Relaxed point defects in Y3InO6 (R-3)

Each is one defect in a periodic cell, named by the atoms that it adds and removes. Nearby atoms may have rearranged, and its site needn't be the most stable one. Unless it was free, the lattice is the bulk crystal's, which may come from another functional.

In in place of one Y atom (In7O36Y17, charge -1, atomic moments summing to 0.8 μB), loosely relaxed in r2SCAN:
60
Lattice="4.7601 -8.2447 0 -4.7601 -8.2447 0 0 0 -11.0646" pbc="T T T"
In 4.747 -8.22 -11.06
O -1.127 -12.459 -10.344
O 1.923 -11.201 -10.312
O -0.77 -9.209 -10.287
O 3.077 -8.072 -9.755
Y 0.893 -7.677 -9.661
O -3.716 -6.937 -9.709
Y -2.36 -5.158 -9.651
Y 1.488 -3.643 -9.653
O 0.628 -1.55 -9.691
In 0.001 -10.995 -9.211
In -0.885 -14.307 -8.757
Y 3.293 -10.106 -8.786
Y -2.425 -8.568 -8.782
O 1.609 -5.723 -8.78
O -0.623 -3.947 -8.77
O -1.041 -6.807 -8.744
O 0.852 -12.673 -8.118
O -1.918 -10.748 -8.133
O 1.142 -9.432 -8.137
In 0 -5.49 -7.382
O -0.759 -14.743 -6.554
O 3.613 -9.806 -6.603
O -2.835 -8.468 -6.597
Y 0.874 -13.192 -5.994
Y -2.342 -10.66 -5.973
Y 1.466 -9.13 -5.975
O 0.623 -7.039 -5.985
O -1.645 -5.265 -5.985
O 1.021 -4.181 -5.978
In -4.759 -8.243 -5.534
O -1.023 -12.302 -5.067
O 1.65 -11.224 -5.054
O -0.62 -9.45 -5.067
Y -1.459 -7.356 -5.09
Y 2.345 -5.834 -5.101
Y -0.884 -3.301 -5.089
O 0.767 -1.761 -4.454
O 2.831 -8.04 -4.442
O -3.591 -6.696 -4.441
In 0.003 -10.993 -3.684
O -1.137 -7.048 -2.916
O 1.901 -5.715 -2.924
O -0.765 -3.736 -2.922
O 0.632 -12.533 -2.304
O -1.652 -10.76 -2.317
O 1.016 -9.681 -2.291
Y 2.409 -7.909 -2.277
Y -3.291 -6.379 -2.28
Y 0.881 -2.195 -2.283
In 0.001 -5.494 -1.837
O -0.62 -14.947 -1.435
Y -1.453 -12.855 -1.402
Y 2.347 -11.32 -1.401
O 3.742 -9.555 -1.415
Y -0.885 -8.799 -1.384
O -3.111 -8.477 -1.386
O 0.756 -7.256 -0.773
O -1.905 -5.267 -0.77
O 1.143 -3.951 -0.771

One O vacancy (In16O95Y48, charge +2), relaxed in r2SCAN:
159
Lattice="9.5201 5.4965 7.3764 -9.5201 5.4965 7.3764 0 -10.9929 7.3764" pbc="T T T"
O -1.12 -1.476 4.491
O 1.851 -0.216 4.474
O 1.023 -4.197 5.09
Y 2.43 -2.453 5.104
Y -3.31 -0.87 5.092
O -4.119 1.23 5.086
O 3.156 3.01 5.087
Y 1.007 3.417 5.123
In 0.07 -0.135 5.694
Y 3.326 0.89 5.941
O -1.016 4.069 5.884
Y -0.889 -3.341 5.99
O -3.099 -2.958 5.989
O 4.121 -1.203 5.988
Y -2.585 2.517 6.13
O -1.833 0.393 6.523
O 1.056 1.591 6.492
O 0.797 -1.837 6.67
In 4.758 -2.75 7.382
In -0.023 5.485 7.361
O -1.151 -6.976 8.042
O -5.893 1.219 8.145
O 3.571 1.224 8.098
O 1.881 -5.769 8.198
O -0.767 -3.739 8.154
O 6.674 2.544 8.152
O -2.896 2.557 8.21
O -5.538 4.513 8.158
O 4.019 4.526 8.152
O 1.057 -9.699 8.698
Y -3.33 -6.351 8.748
O -4.142 -4.279 8.745
O -3.723 -1.41 8.707
O 5.779 -1.427 8.75
O 0.616 3.949 8.717
O -1.659 5.704 8.727
O 7.882 5.718 8.747
Y 2.456 -7.937 8.782
O 3.11 -2.53 8.781
Y 0.888 -2.23 8.841
Y -2.348 0.347 8.793
Y 7.18 0.336 8.784
Y -8.058 1.858 8.765
Y 1.448 1.87 8.753
O -8.895 3.946 8.773
Y -3.886 6.044 8.781
Y 5.646 6.043 8.8
In -0.01 -5.492 9.236
In 4.752 2.752 9.206
Y -0.88 -8.721 9.278
In -4.791 2.757 9.28
Y -2.432 -3.07 9.641
Y 3.868 -0.544 9.644
Y 2.34 5.171 9.646
O -3.029 -8.466 9.742
O 4.143 -6.71 9.69
Y 3.323 -4.618 9.673
O -1.036 -1.299 9.661
Y -5.643 -0.552 9.661
O -7.864 -0.224 9.666
O 1.633 -0.223 9.651
O -0.632 1.556 9.661
O 8.899 1.556 9.689
Y 8.063 3.631 9.676
Y -1.457 3.651 9.7
Y -7.183 5.153 9.671
O -5.788 6.919 9.728
O 3.754 6.94 9.682
O 0.624 -7.418 10.342
O -1.916 -5.285 10.265
O 1.148 -4 10.325
O -3.982 0.976 10.301
O 5.497 0.999 10.271
O -6.685 2.968 10.319
O 2.825 2.965 10.261
O -3.617 4.299 10.319
O 5.915 4.294 10.319
In -9.5 0.007 11.049
In -4.759 -8.227 11.061
In -0.002 0.01 11.056
O -5.914 -4.283 11.834
O 3.626 -4.291 11.839
O -2.85 -2.982 11.812
O 6.663 -2.976 11.808
O -5.535 -0.985 11.838
O 3.988 -0.975 11.813
O -1.142 3.954 11.845
O 1.906 5.285 11.812
O -0.763 7.246 11.815
Y -2.354 -5.153 12.432
O 0.625 -1.554 12.423
O -8.893 -1.542 12.435
O -1.649 0.222 12.44
O 7.856 0.255 12.403
Y 5.621 0.575 12.442
O 1.023 1.314 12.432
Y 2.407 3.09 12.445
O 3.119 8.478 12.443
Y 0.889 8.778 12.431
O -3.77 -6.899 12.463
O 5.808 -6.918 12.456
Y 7.197 -5.154 12.463
Y -8.067 -3.632 12.469
Y 1.479 -3.618 12.483
Y -3.878 0.543 12.479
Y -3.291 4.609 12.49
O -4.129 6.705 12.46
In -4.759 -2.75 12.903
In 4.762 -2.733 12.895
In 0.005 5.496 12.912
O -7.884 -5.737 13.331
O -0.626 -3.996 13.345
Y -1.462 -1.87 13.336
Y 8.032 -1.839 13.25
Y 2.342 -0.324 13.342
O 4.135 4.304 13.347
Y 3.286 6.387 13.347
O -1.012 9.67 13.34
Y -5.668 -6.027 13.36
Y 3.942 -6.015 13.364
O 1.68 -5.714 13.392
O 8.88 -3.926 13.447
Y -7.182 -0.353 13.371
O -5.795 1.421 13.393
O 3.73 1.449 13.35
Y -0.88 2.19 13.353
O -3.115 2.512 13.375
Y -2.399 7.907 13.356
O -3.993 -4.511 13.985
O 5.549 -4.486 14.004
O -6.663 -2.537 14.002
O 2.859 -2.519 13.977
O -3.608 -1.217 13.977
O 5.898 -1.184 13.956
O 0.772 3.732 13.977
O -1.899 5.722 13.994
O 1.149 7.042 13.977
In 4.743 2.757 14.735
In 0.021 10.926 14.726
O -1.137 -1.552 15.502
O 1.916 -0.217 15.515
O -0.758 1.76 15.515
O 1.028 -4.19 16.104
Y 2.42 -2.409 16.143
Y -3.281 -0.891 16.146
O -4.132 1.193 16.127
O 3.116 2.984 16.139
Y 0.882 3.299 16.15
In 0.004 -0.003 16.587
Y -0.875 -3.306 17.021
O -3.102 -2.988 17.046
O 4.153 -1.203 17.04
Y 3.287 0.894 17.039
Y -2.414 2.409 17.014
O -1.024 4.183 17.062
O 0.769 -1.777 17.647
O -1.897 0.217 17.668
O 1.14 1.541 17.677
In -4.718 -2.74 18.446
